Relaxed surfaces of Y2Sc2SiSnO (C2/m)

Miller indices refer to the conventional cell with roughly a = 16.5 Å, b = 4.2 Å, c = 8.6 Å, beta = 105.0°. A slab's termination, or an adsorbate's site, needn't be the most stable one. Unless it was free, the lattice is the bulk crystal's, which may come from another functional.

A (100) slab with H added as an adsorbate (HO4Sc8Si4Sn4Y8, net moment 1.8 μB), relaxed in RPBE with the first 20 atoms held:
29
Lattice="8.6217 0 0 0 8.6959 0 0 0 20.945" pbc="T T F"
Y 0 0.212 6.691
Y 4.311 0.212 6.691
Y 0 4.136 6.691
Y 4.311 4.136 6.691
Sn 2.155 6.522 6.84
Sn 6.466 6.522 6.84
Si 2.155 2.174 7.298
Si 6.466 2.174 7.298
Sc 0 6.522 9.145
Sc 4.311 6.522 9.145
O 0 0 9.223
Sc 2.155 0 9.223
O 4.311 0 9.223
Sc 6.466 0 9.223
O 0 4.348 9.223
Sc 2.155 4.348 9.223
O 4.311 4.348 9.223
Sc 6.466 4.348 9.223
Sc 0 2.174 9.3
Sc 4.311 2.174 9.3
Si 2.211 6.522 11.064
Si 6.41 6.522 11.064
Sn 2.114 2.174 11.624
Sn 6.508 2.174 11.624
Y 4.311 4.552 11.744
Y 4.311 8.492 11.744
Y 0 4.755 11.951
Y 0 8.289 11.951
H 0 6.522 13.214

A (100) slab with NH2 added as an adsorbate (H2NO4Sc8Si4Sn4Y8, net moment 2.4 μB), relaxed in RPBE with the first 20 atoms held:
31
Lattice="8.6217 0 0 0 8.6959 0 0 0 20.945" pbc="T T F"
Y 0 0.212 6.691
Y 4.311 0.212 6.691
Y 0 4.136 6.691
Y 4.311 4.136 6.691
Sn 2.155 6.522 6.84
Sn 6.466 6.522 6.84
Si 2.155 2.174 7.298
Si 6.466 2.174 7.298
Sc 0 6.522 9.145
Sc 4.311 6.522 9.145
O 0 0 9.223
Sc 2.155 0 9.223
O 4.311 0 9.223
Sc 6.466 0 9.223
O 0 4.348 9.223
Sc 2.155 4.348 9.223
O 4.311 4.348 9.223
Sc 6.466 4.348 9.223
Sc 0 2.174 9.3
Sc 4.311 2.174 9.3
Si 2.214 6.522 11.065
Si 6.408 6.522 11.067
Sn 2.112 2.174 11.635
Sn 6.512 2.174 11.636
Y 4.311 4.558 11.761
Y 4.311 8.486 11.761
Y 0.001 4.762 12.029
Y 0.001 8.282 12.029
N 0.005 6.522 13.66
H 0.829 6.522 14.272
H 7.805 6.522 14.274
